Relaxed structures from a DFT study of interstitial O near the interface of amorphous Al2O3 on amorphous InGa3Zn2O8

They can include metastable forms and reference structures, such as a clean host or a free molecule. Learned potentials proposed many of the starting structures, and made any amorphous part.

A periodic cell (Al52Ga30In10O159Zn20, charge -1, net moment 1 μB), relaxed in HSE06:
271
Lattice="11 0 0 0 11 0 0 0 25.3497" pbc="T T T"
Al 6.622 8.317 0.034
O 5.35 6.927 0.219
Ga 8.352 3.992 0.266
O 0.293 9.904 0.26
In 2.426 3.863 0.381
Zn 3.523 0.781 0.577
Zn 7.393 0.26 0.755
Ga 9.582 9.143 0.881
Ga 5.41 5.104 0.96
Ga 3.269 7.215 1.023
O 5.722 3.159 1.195
O 3.559 5.357 1.219
O 8.868 5.535 1.218
O 1.409 7.706 1.192
In 10.882 6.205 1.307
O 3.348 10.12 1.522
O 8.958 2.855 1.565
O 0.26 0.98 1.691
O 2.904 2.303 1.669
Zn 10.905 2.86 1.656
O 6.394 8.57 1.819
Zn 1.537 9.677 1.864
O 8.881 10.556 2.143
O 6.012 0.342 2.325
O 0.657 4.464 2.365
O 9.774 7.893 2.365
Ga 5.996 2.146 2.655
O 5.966 5.645 2.679
O 3.839 7.74 2.697
Zn 8.208 6.34 2.916
Ga 4.43 10.326 2.945
Ga 10.24 0.361 3.117
Zn 8.796 3.565 3.312
Ga 5.638 7.505 3.289
Ga 2.855 2.078 3.467
In 7.427 9.632 3.455
O 0.421 9.87 3.511
O 0.948 6.734 3.817
O 3.152 0.338 3.949
O 7.277 2.452 3.904
O 4.634 2.688 3.859
Zn 4.773 4.773 3.907
Ga 10.746 8.108 3.949
Ga 1.22 4.824 4.08
O 7.383 7.647 4.065
O 9.965 1.838 4.233
O 8.859 5.121 4.324
Zn 2.813 7.173 4.289
O 5.374 9.537 4.281
O 1.694 2.863 4.591
O 3.028 5.139 4.66
Zn 1.771 10.453 4.891
O 8.64 10.632 4.894
O 4.786 7.191 5.081
Ga 8.282 1.476 5.183
Ga 5.504 2.551 5.543
O 5.933 4.351 5.573
O 2.584 8.767 5.563
O 10.335 8.105 5.726
O 0.529 4.692 5.831
Zn 10.709 2.882 5.856
Ga 4.462 8.85 5.922
O 6.603 1.162 6.016
In 7.853 5.025 6.15
O 8.736 2.878 6.434
In 2.457 3.889 6.506
Zn 4.831 5.93 6.463
O 0.626 10.439 6.464
O 4.082 2.486 6.728
Zn 10.791 6.311 6.682
In 9.225 9.617 6.693
O 4.592 10.432 6.924
Ga 1.339 8.763 7.093
O 7.189 9.209 7.258
Ga 6.368 10.831 7.3
O 0.991 2.479 7.437
O 9.173 5.779 7.468
O 1.296 7.047 7.623
Zn 1.53 0.575 7.717
O 6.347 6.033 7.654
O 3.656 5.097 7.755
O 4.274 8.046 7.805
O 8.883 0.399 7.914
Ga 4.481 1.942 8.435
In 8.076 2.26 8.441
O 6.161 1.175 8.633
O 10.009 9.14 8.603
O 2.075 9.603 8.588
Ga 3.919 9.819 8.626
Zn 2.906 6.725 8.734
In 6.246 7.861 8.756
O 3.205 0.761 8.904
Ga 5.465 4.852 8.944
O 7.137 4.005 9.083
Ga 0.384 2.729 9.192
Zn 8.771 5.179 9.238
O 9.672 3.244 9.511
O 5.499 9.708 9.638
Ga 9.642 10.813 9.593
O 0.258 0.866 9.653
O 4.524 3.304 9.662
O 1.627 3.94 9.839
Ga 9.549 7.96 9.92
O 4.888 6.308 9.967
O 7.826 7.293 9.981
Zn 1.871 10.987 10.249
O 10.12 6.269 10.326
Zn 6.368 0.247 10.506
O 8.286 0.937 10.477
O 2.19 6.884 10.7
Ga 3.103 3.338 10.817
In 0.753 5.401 11.15
O 9.826 9.463 11.076
O 2.902 9.78 11.257
O 2.463 1.752 11.535
In 9.155 2.525 11.617
Zn 7.844 6.297 11.745
Ga 4.418 6.371 11.748
Ga 2.19 8.274 11.942
O 5.363 0.991 12.031
O 10.98 3.514 11.97
O 3.566 4.655 12.047
O 8.241 4.425 12.149
Zn 3.669 0.167 12.398
O 6.074 6.88 12.426
Ga 1.114 1.541 12.828
O 10.328 1.104 12.875
Ga 9.854 9.068 12.875
O 3.523 7.486 13.001
O 8.509 7.788 13.027
O 0.652 8.303 13.051
O 0.611 5.617 13.284
Ga 6.195 1.827 13.399
O 2.024 0.062 13.512
Ga 6.747 8.21 13.55
O 8.04 2.078 13.601
O 6.008 3.636 13.688
Al 0.047 4.021 13.675
Zn 4.142 4.14 13.774
Al 7.84 4.053 13.826
O 6.585 10.003 13.801
O 1.29 2.846 14.092
Al 0.716 7.014 14.295
O 9.728 10.005 14.46
Ga 9.465 0.929 14.593
O 9.558 4.002 14.616
O 7.519 5.568 14.809
Al 3.762 7.479 14.831
O 4.236 5.691 15.04
O 5.535 1.34 15.116
O 5.794 7.594 15.114
O 3.393 9.275 15.111
Al 2.048 10.464 15.142
O 2.117 6.752 15.271
Al 6.5 10.826 15.321
O 10.361 7.257 15.361
O 3.326 3.418 15.51
Al 5.907 5.771 15.638
Al 8.792 6.477 15.738
O 8.085 0.373 15.916
O 10.564 1.892 15.925
Al 1.471 2.502 15.861
Al 2.591 5.107 15.909
Al 9.991 8.976 15.958
O 0.722 9.646 16.042
O 2.32 0.949 16.05
O 8.303 8.197 16.105
Al 4.832 2.683 16.163
O 0.894 4.268 16.159
Al 9.88 3.563 16.414
O 5.865 4.109 16.495
O 5.777 9.794 16.53
Al 6.629 8.2 16.742
Al 4.111 9.347 16.739
O 9.047 5.173 16.948
O 8.166 2.868 16.976
O 4.114 7.643 17.04
O 6.744 6.36 17.189
Al 7.383 4.414 17.379
Al 8.061 1.206 17.48
O 4.399 1.939 17.663
O 2.716 5.31 17.651
O 2.968 10.194 17.655
O 1.631 2.517 17.819
Al 1.212 9.617 17.768
Al 2.771 1.02 17.922
O 10.267 9.107 18.097
O 10.39 3.456 18.242
Al 1.248 4.341 18.236
Al 2.951 6.982 18.18
O 1.484 7.955 18.237
O 6.63 0.624 18.338
O 9.449 0.798 18.496
O 6.923 8.533 18.467
O 0.984 0.186 18.601
Al 0.016 1.794 18.559
O 0.196 5.735 18.59
Al 7.327 6.828 18.943
Al 9.549 5.062 18.976
Al 10.837 7.434 18.959
O 7.583 4.788 19.104
O 9.073 6.869 19.096
Al 5.226 1.571 19.218
Al 9.534 10.226 19.348
Al 6.467 10.07 19.371
O 3.494 0.938 19.669
O 4.835 9.348 19.706
O 3.519 6.834 19.826
O 1.94 4.253 20.046
O 6.031 6.451 20.105
O 6.027 2.931 20.164
O 8.033 10.05 20.237
O 0.551 1.876 20.271
Al 1.075 0.123 20.476
O 5.797 0.476 20.618
Al 6.213 4.721 20.566
O 2.225 9.728 20.619
O 9.829 4.725 20.71
O 0.275 7.504 20.676
Al 4.986 7.834 20.698
Al 3.887 10.495 20.684
Al 2.977 5.494 20.815
O 10.528 10.297 20.762
Al 1.354 3.061 21.23
O 4.426 4.647 21.43
Al 6.638 1.817 21.509
Al 0.082 5.863 21.558
Al 1.828 8.135 21.561
O 6.325 8.54 21.706
O 1.851 6.241 21.943
Al 7.672 9.557 21.912
O 8.3 2.368 22.025
O 3.694 8.151 21.98
O 7.228 4.939 22.091
O 2.743 2.464 22.234
Al 8.911 4.25 22.183
O 1.086 0.372 22.258
O 0.467 4 22.405
O 4.004 10.938 22.493
Al 10.699 10.158 22.58
Al 4.184 3.401 22.671
O 9.172 9.05 22.699
O 7.155 0.108 22.825
O 5.674 2.473 22.848
O 9.803 6.081 22.783
Al 2.548 0.832 23.002
O 0.884 8.816 23.036
Al 8.485 1.326 23.491
O 5.017 6.335 23.513
Al 6.675 5.808 23.56
Al 9.242 7.506 23.603
Al 4.287 7.941 23.612
Al 5.454 10.786 23.551
O 10.021 0.484 23.845
O 9.28 3.833 23.974
Al 0.04 4.006 24.075
O 7.604 7.16 24.199
O 5.441 9.167 24.255
O 4.074 3.498 24.429
O 2.104 0.611 24.644
O 2.878 7.955 24.663
Al 5.779 2.597 24.75
O 6.671 4.527 24.838
Al 1.071 8.367 24.778
O 5.173 0.876 24.904
O 7.546 1.864 24.891
O 0.888 5.185 25.045
O 10.303 7.714 25.003
O 0.537 2.62 25.053
Al 0.399 0.757 25.191
O 7.988 9.525 25.337

A periodic cell (Al52Ga30In10O159Zn20, charge -2), relaxed in HSE06:
271
Lattice="11 0 0 0 11 0 0 0 25.3497" pbc="T T T"
Ga 8.336 4.094 0.222
O 7.834 9.397 0.169
O 0.257 9.899 0.299
In 2.424 3.864 0.36
O 5.422 7.107 0.541
Zn 3.468 0.731 0.607
Zn 7.389 0.245 0.84
Ga 5.42 5.166 0.944
Ga 3.372 7.273 0.939
Ga 9.545 9.109 0.918
O 3.569 5.403 1.083
O 1.475 7.714 1.141
O 5.677 3.173 1.161
O 8.895 5.6 1.157
In 10.937 6.232 1.309
O 8.921 2.946 1.518
O 3.325 10.115 1.647
O 0.205 0.999 1.727
O 2.885 2.308 1.671
Zn 10.86 2.883 1.694
Zn 1.485 9.6 1.923
O 8.849 10.56 2.2
O 5.947 0.405 2.275
O 9.877 7.874 2.296
O 0.678 4.487 2.373
O 7.003 8.053 2.531
Ga 5.977 2.209 2.65
O 5.881 5.5 2.747
O 3.79 7.733 2.717
Zn 8.284 6.595 2.815
Ga 4.457 10.456 3.029
Ga 10.202 0.402 3.196
Zn 8.68 3.757 3.216
Ga 5.5 7.305 3.191
Ga 2.828 2.133 3.47
O 0.371 9.877 3.574
In 7.585 9.627 3.743
O 7.307 2.507 3.833
O 0.825 6.781 3.837
O 4.621 2.688 3.908
O 3.194 0.426 4.022
Zn 4.763 4.725 4.071
Ga 1.2 4.888 4.095
Ga 10.556 8.128 4.134
O 9.998 2.004 4.187
O 8.626 5.312 4.246
Zn 2.688 7.244 4.257
O 5.515 9.679 4.302
O 1.746 2.985 4.619
O 3.019 5.303 4.73
O 8.793 8.243 4.757
Zn 1.826 10.37 4.818
O 8.777 10.87 4.986
O 5.242 7.229 5.051
Ga 8.284 1.655 5.181
O 2.842 8.745 5.485
Ga 5.354 2.502 5.654
O 5.88 4.268 5.711
Zn 10.781 2.894 5.815
O 0.471 4.758 5.824
Ga 4.721 8.891 5.889
O 6.615 1.258 6.052
O 10.951 8.301 6.063
In 7.847 5.074 6.166
O 8.765 2.99 6.458
Zn 4.87 6.087 6.507
In 2.396 4.159 6.62
In 9.183 9.387 6.595
O 1.178 10.618 6.575
O 3.883 2.373 6.821
Zn 10.914 6.363 6.865
O 4.744 10.476 6.948
Ga 1.568 8.712 7.004
Zn 2.237 1.007 7.189
O 7.151 9.153 7.151
O 1.044 2.599 7.428
Ga 6.577 10.9 7.367
O 9.202 5.901 7.452
O 1.641 6.867 7.506
O 6.446 6.018 7.655
O 4.49 8.01 7.669
O 3.826 5.082 7.78
O 8.597 0.348 7.905
In 8.068 2.321 8.44
Ga 4.489 1.926 8.56
O 9.878 9.178 8.613
Ga 4.057 9.791 8.579
O 6.162 1.22 8.701
In 6.356 7.849 8.737
O 2.303 9.193 8.668
Zn 3.037 6.837 8.833
O 3.242 0.648 8.914
Ga 5.478 4.863 8.937
Ga 0.404 2.641 9.185
O 7.154 4.042 9.154
Zn 8.807 5.221 9.215
O 9.693 3.233 9.485
Ga 9.542 10.823 9.563
O 0.162 0.827 9.692
O 4.524 3.316 9.725
O 5.588 9.665 9.657
O 1.621 3.914 9.832
Zn 1.679 10.662 9.848
O 4.862 6.346 9.938
O 7.87 7.213 10.008
Ga 9.564 7.964 9.955
O 10.256 6.298 10.209
Zn 6.378 0.238 10.545
O 8.267 0.937 10.507
O 2.287 6.873 10.819
Ga 3.083 3.361 10.855
O 9.8 9.448 11.099
In 0.789 5.387 11.159
O 2.732 9.827 11.222
O 2.465 1.818 11.596
In 9.146 2.527 11.606
Ga 4.289 6.432 11.72
Zn 7.739 6.263 11.775
O 5.326 0.975 12.018
O 10.952 3.53 11.959
Ga 2.153 8.333 12.013
O 3.52 4.696 12.066
O 8.216 4.419 12.155
Zn 3.557 0.224 12.252
O 5.984 6.902 12.398
Ga 1.085 1.51 12.813
O 10.287 1.121 12.886
Ga 9.8 9.043 12.891
O 8.446 7.767 13.037
O 3.494 7.556 13.058
O 0.595 8.281 13.076
O 0.593 5.6 13.296
Ga 6.147 1.804 13.394
O 1.973 0.037 13.515
Ga 6.677 8.208 13.537
O 7.993 2.065 13.603
O 5.971 3.618 13.676
Al 0.017 4.003 13.669
Al 7.805 4.021 13.825
Zn 4.121 4.147 13.769
O 6.556 10 13.799
O 1.242 2.82 14.091
Al 0.682 6.993 14.311
O 9.688 9.994 14.465
Ga 9.426 0.921 14.592
O 9.525 3.978 14.609
O 7.48 5.545 14.8
Al 3.726 7.486 14.877
O 4.198 5.686 15.048
O 5.498 1.328 15.12
O 5.768 7.581 15.118
Al 2.018 10.459 15.145
O 3.361 9.279 15.153
O 2.079 6.741 15.295
Al 6.459 10.812 15.322
O 10.322 7.241 15.365
O 3.292 3.405 15.501
Al 5.872 5.758 15.633
Al 8.749 6.465 15.731
O 8.046 0.358 15.914
O 10.53 1.874 15.934
Al 1.433 2.486 15.853
Al 2.557 5.087 15.903
Al 9.959 8.964 15.959
O 0.686 9.637 16.047
O 2.289 0.941 16.057
O 8.274 8.185 16.114
Al 4.79 2.665 16.163
O 0.86 4.252 16.154
Al 9.843 3.544 16.404
O 5.826 4.092 16.487
O 5.746 9.775 16.532
Al 6.602 8.186 16.744
Al 4.081 9.344 16.777
O 9.011 5.155 16.932
O 8.126 2.846 16.962
O 4.072 7.627 17.03
O 6.715 6.34 17.179
Al 7.349 4.393 17.361
Al 8.01 1.186 17.48
O 2.682 5.285 17.645
O 4.365 1.922 17.667
O 2.92 10.188 17.67
O 1.597 2.506 17.82
Al 1.176 9.604 17.775
Al 2.734 1.012 17.927
O 10.234 9.088 18.1
O 10.351 3.444 18.226
Al 1.208 4.325 18.224
Al 2.911 6.957 18.167
O 1.45 7.937 18.235
O 6.588 0.583 18.334
O 9.41 0.794 18.483
Al 10.974 1.783 18.539
O 6.886 8.499 18.474
O 0.926 0.178 18.594
O 0.157 5.721 18.565
Al 7.295 6.798 18.939
Al 9.517 5.038 18.963
Al 10.798 7.414 18.951
O 7.557 4.756 19.083
O 9.039 6.842 19.096
Al 5.196 1.518 19.216
Al 9.514 10.227 19.333
Al 6.422 10.022 19.401
O 4.759 9.322 19.631
O 3.46 0.906 19.671
O 3.502 6.791 19.801
O 1.877 4.248 20.042
O 6.037 2.867 20.135
O 5.998 6.404 20.085
O 8.02 10.06 20.21
O 0.501 1.872 20.258
Al 1.018 0.128 20.473
Al 6.179 4.663 20.526
O 5.769 0.424 20.62
Al 4.948 7.8 20.643
O 2.132 9.72 20.574
O 9.822 4.679 20.688
O 0.24 7.469 20.668
Al 3.812 10.424 20.672
Al 2.964 5.458 20.798
O 10.479 10.295 20.769
Al 1.321 3.038 21.222
O 4.389 4.531 21.332
Al 6.626 1.768 21.495
Al 0.085 5.812 21.542
Al 1.775 8.134 21.532
O 6.304 8.582 21.557
O 1.852 6.234 21.925
O 3.637 8.239 21.878
Al 7.654 9.558 21.874
O 8.289 2.313 22.02
O 7.219 4.857 22.027
Al 8.895 4.187 22.15
O 2.704 2.433 22.221
O 1.037 0.377 22.258
O 0.451 3.981 22.405
O 3.944 10.922 22.468
Al 4.164 3.352 22.633
Al 10.661 10.162 22.588
O 9.131 9.044 22.703
O 7.127 0.077 22.819
O 5.658 2.428 22.833
O 9.811 6.043 22.759
Al 2.504 0.815 23.013
O 0.852 8.822 23.018
O 5.023 6.367 23.24
Al 6.59 5.77 23.427
Al 8.442 1.301 23.512
Al 4.255 7.884 23.474
Al 5.401 10.775 23.51
Al 9.265 7.472 23.555
O 9.974 0.453 23.875
O 9.249 3.796 23.946
Al 0.012 3.982 24.077
O 7.589 7.107 24.051
O 5.43 9.117 24.132
O 4.04 3.451 24.388
O 2.896 7.985 24.586
O 2.058 0.572 24.658
Al 5.717 2.541 24.756
O 6.637 4.589 24.815
Al 1.069 8.386 24.763
O 5.074 0.834 24.87
O 7.476 1.79 24.903
O 0.867 5.166 25.032
O 10.296 7.729 24.961
O 0.51 2.604 25.065
Al 6.606 8.184 25.124
Al 0.362 0.748 25.24

A periodic cell (Al52Ga30In10O159Zn20, charge +2), relaxed in HSE06:
271
Lattice="11 0 0 0 11 0 0 0 25.3497" pbc="T T T"
O 8.021 9.464 0.052
Ga 8.333 3.853 0.244
O 0.32 9.883 0.267
In 2.454 3.828 0.425
Zn 3.589 0.663 0.673
Ga 5.416 5.003 0.991
Ga 9.705 9.055 0.955
Zn 7.969 0.877 1.069
O 3.606 5.421 1.144
Ga 3.165 7.24 1.095
O 5.761 3.129 1.227
In 10.892 6.101 1.22
O 1.368 7.614 1.173
O 7.249 8.772 1.151
O 8.9 5.338 1.254
O 8.906 2.668 1.599
O 2.938 2.265 1.692
O 3.255 10.07 1.693
O 0.303 0.881 1.817
Zn 10.908 2.762 1.767
Zn 1.391 10.105 1.952
O 9.025 10.509 2.096
O 6.408 0.405 2.18
O 0.675 4.411 2.33
O 9.825 7.757 2.327
Ga 5.961 2.066 2.692
O 5.919 5.609 2.699
O 3.983 7.765 2.685
Zn 8.263 6.341 2.834
Ga 10.188 0.298 3.325
Zn 8.722 3.57 3.317
In 7.28 9.876 3.333
Ga 3.802 9.784 3.409
Ga 2.791 2.003 3.488
Ga 5.595 7.339 3.539
O 7.319 7.831 3.569
O 0.343 9.811 3.633
O 4.596 2.549 3.885
Zn 4.777 4.616 3.928
O 0.938 6.693 3.866
Ga 10.703 8.035 3.95
O 7.217 2.481 3.97
O 2.839 0.296 4.063
Ga 1.204 4.779 4.065
O 9.926 1.899 4.27
O 8.713 5.146 4.322
O 5.398 9.544 4.266
Zn 2.781 7.068 4.37
O 1.677 2.897 4.579
O 3.042 5.137 4.584
O 8.669 10.683 4.803
O 2.927 8.883 4.98
Zn 1.608 10.32 5.145
Ga 8.219 1.494 5.22
O 4.94 7.115 5.253
Ga 5.459 2.45 5.583
O 5.881 4.268 5.609
O 10.015 8.018 5.624
O 0.454 4.685 5.795
Zn 10.62 2.912 5.92
O 6.567 1.059 6.041
Ga 4.541 8.806 6.012
In 7.802 4.953 6.205
O 8.668 2.829 6.517
In 2.36 3.836 6.503
Zn 4.764 5.743 6.558
Zn 10.719 6.335 6.582
In 9.063 9.564 6.65
O 4.023 2.465 6.735
O 0.535 10.332 6.677
O 4.496 10.42 6.95
O 7.054 9.15 7.17
O 0.924 2.461 7.448
Ga 6.264 10.791 7.42
O 9.163 5.713 7.469
O 1.257 7.127 7.459
O 3.407 5.112 7.706
O 6.3 5.926 7.726
Zn 1.488 0.592 7.797
O 4.194 8.045 7.836
Ga 0.795 8.806 7.782
O 8.822 0.25 8.028
Ga 4.436 1.974 8.447
In 8.07 2.206 8.527
O 10.06 8.938 8.5
O 6.127 1.227 8.651
Zn 2.785 6.702 8.677
Ga 3.841 9.807 8.672
In 6.171 7.817 8.78
O 3.174 0.764 8.895
O 2.005 9.596 8.872
Ga 5.625 4.829 9.149
Ga 0.411 2.74 9.24
O 7.234 3.974 9.265
Zn 8.873 5.113 9.258
O 9.696 3.211 9.528
O 5.533 9.775 9.521
O 4.519 3.354 9.646
O 0.271 0.866 9.683
Ga 9.622 10.894 9.717
O 1.633 3.975 9.842
Ga 9.487 7.941 9.944
O 4.925 6.305 10.015
O 7.771 7.353 9.991
Zn 1.944 0.087 10.386
O 10.088 6.271 10.354
Zn 6.33 0.279 10.542
O 8.258 1 10.52
O 2.11 6.952 10.611
Ga 3.107 3.394 10.829
O 9.819 9.493 11.003
In 0.759 5.44 11.17
O 3.032 9.811 11.296
O 2.474 1.796 11.521
In 9.168 2.587 11.66
Zn 7.88 6.321 11.76
Ga 4.489 6.38 11.805
Ga 2.23 8.305 11.89
O 5.368 1.042 12.047
O 0.011 3.553 11.983
O 3.589 4.691 12.054
O 8.272 4.469 12.165
Zn 3.731 0.166 12.503
O 6.125 6.912 12.451
O 10.345 1.124 12.843
Ga 1.125 1.593 12.824
Ga 9.898 9.119 12.853
O 3.523 7.486 12.975
O 8.55 7.853 12.974
O 0.679 8.349 13.002
O 0.643 5.667 13.283
Ga 6.225 1.88 13.402
O 2.03 0.103 13.491
O 8.069 2.122 13.609
Ga 6.796 8.261 13.551
O 6.034 3.688 13.673
Al 0.092 4.072 13.694
Al 7.87 4.093 13.84
Zn 4.156 4.151 13.783
O 6.606 10.052 13.779
O 1.333 2.885 14.083
Al 0.749 7.075 14.281
O 9.757 10.048 14.434
Ga 9.495 0.965 14.585
O 9.593 4.034 14.611
O 7.557 5.606 14.811
Al 3.782 7.506 14.812
O 4.258 5.723 15.025
O 5.563 1.38 15.108
O 5.819 7.63 15.095
O 3.418 9.31 15.074
Al 2.068 10.499 15.116
O 2.142 6.794 15.268
O 10.39 7.308 15.345
Al 6.532 10.868 15.306
O 3.351 3.447 15.51
Al 5.931 5.805 15.618
Al 8.829 6.519 15.731
O 8.119 0.401 15.907
O 10.607 1.912 15.91
Al 1.52 2.53 15.85
Al 2.611 5.141 15.9
Al 10.01 9.025 15.94
O 2.363 0.97 16.035
O 0.753 9.68 16.012
O 0.919 4.296 16.138
O 8.322 8.238 16.075
Al 4.862 2.718 16.158
Al 9.937 3.589 16.392
O 5.898 4.142 16.476
O 5.805 9.838 16.514
Al 6.646 8.236 16.709
Al 4.14 9.382 16.698
O 9.106 5.21 16.939
O 8.214 2.904 16.953
O 4.154 7.679 17.021
O 6.785 6.39 17.169
Al 7.423 4.446 17.337
Al 8.099 1.244 17.463
O 2.747 5.326 17.645
O 4.431 1.973 17.656
Al 1.263 9.651 17.728
O 3.022 10.222 17.652
O 1.671 2.534 17.805
Al 2.811 1.046 17.905
O 10.288 9.144 18.054
O 10.446 3.485 18.22
Al 1.295 4.348 18.246
Al 2.992 7.003 18.154
O 1.528 7.989 18.195
O 6.662 0.671 18.334
O 6.937 8.568 18.437
O 9.474 0.821 18.491
Al 0.052 1.803 18.531
O 1.019 0.19 18.591
O 0.271 5.773 18.627
Al 9.597 5.093 18.892
Al 7.372 6.875 18.892
Al 10.869 7.496 18.863
O 9.119 6.905 19.036
O 7.64 4.805 19.067
Al 5.252 1.614 19.203
Al 6.499 10.112 19.319
Al 9.559 10.245 19.332
O 3.534 0.972 19.664
O 3.571 6.829 19.801
O 4.9 9.377 19.767
O 6.026 3.001 20.148
O 1.983 4.222 20.076
O 6.107 6.474 20.091
O 0.582 1.862 20.243
O 8.044 10.029 20.222
Al 1.098 0.131 20.468
Al 6.368 4.753 20.495
O 5.844 0.539 20.63
O 9.9 4.773 20.619
O 0.27 7.658 20.595
O 2.273 9.75 20.641
Al 5.023 7.822 20.675
Al 3.924 10.548 20.676
Al 3.007 5.497 20.807
O 10.538 10.326 20.763
Al 1.323 3.042 21.242
Al 0.044 6.022 21.331
Al 6.662 1.912 21.467
Al 1.824 8.157 21.516
O 4.455 4.764 21.576
O 1.775 6.228 21.84
O 6.333 8.472 21.795
Al 7.673 9.538 21.881
O 8.353 2.334 21.999
O 7.358 4.869 22.034
O 3.689 8.037 21.968
Al 9.161 4.16 22.143
O 1.105 0.369 22.279
O 2.722 2.499 22.298
O 0.183 3.67 22.407
O 4.01 10.932 22.501
Al 10.724 10.165 22.567
Al 4.186 3.419 22.685
O 9.937 6.085 22.692
O 9.183 9.07 22.708
O 5.679 2.466 22.842
O 7.194 0.057 22.872
Al 2.559 0.841 23.041
O 0.894 8.791 23.045
Al 8.489 1.277 23.44
Al 6.824 5.675 23.488
Al 9.397 7.49 23.495
Al 5.482 10.889 23.54
Al 4.228 8.104 23.58
O 10.013 0.451 23.883
O 5.187 6.53 23.935
O 9.274 3.936 24.014
O 7.733 7.09 24.006
Al 0.035 3.908 24.101
O 5.449 9.23 24.207
O 4.113 3.553 24.454
O 2.13 0.611 24.699
Al 5.756 2.596 24.75
O 2.93 8.032 24.726
O 7.589 1.963 24.821
O 6.655 4.517 24.841
Al 1.098 8.371 24.807
O 5.114 0.926 24.889
Al 6.717 8.229 24.91
O 0.964 5.096 24.979
O 10.316 7.688 24.991
Al 0.407 0.735 25.193
O 0.45 2.558 25.16
O 5.505 6.867 25.333
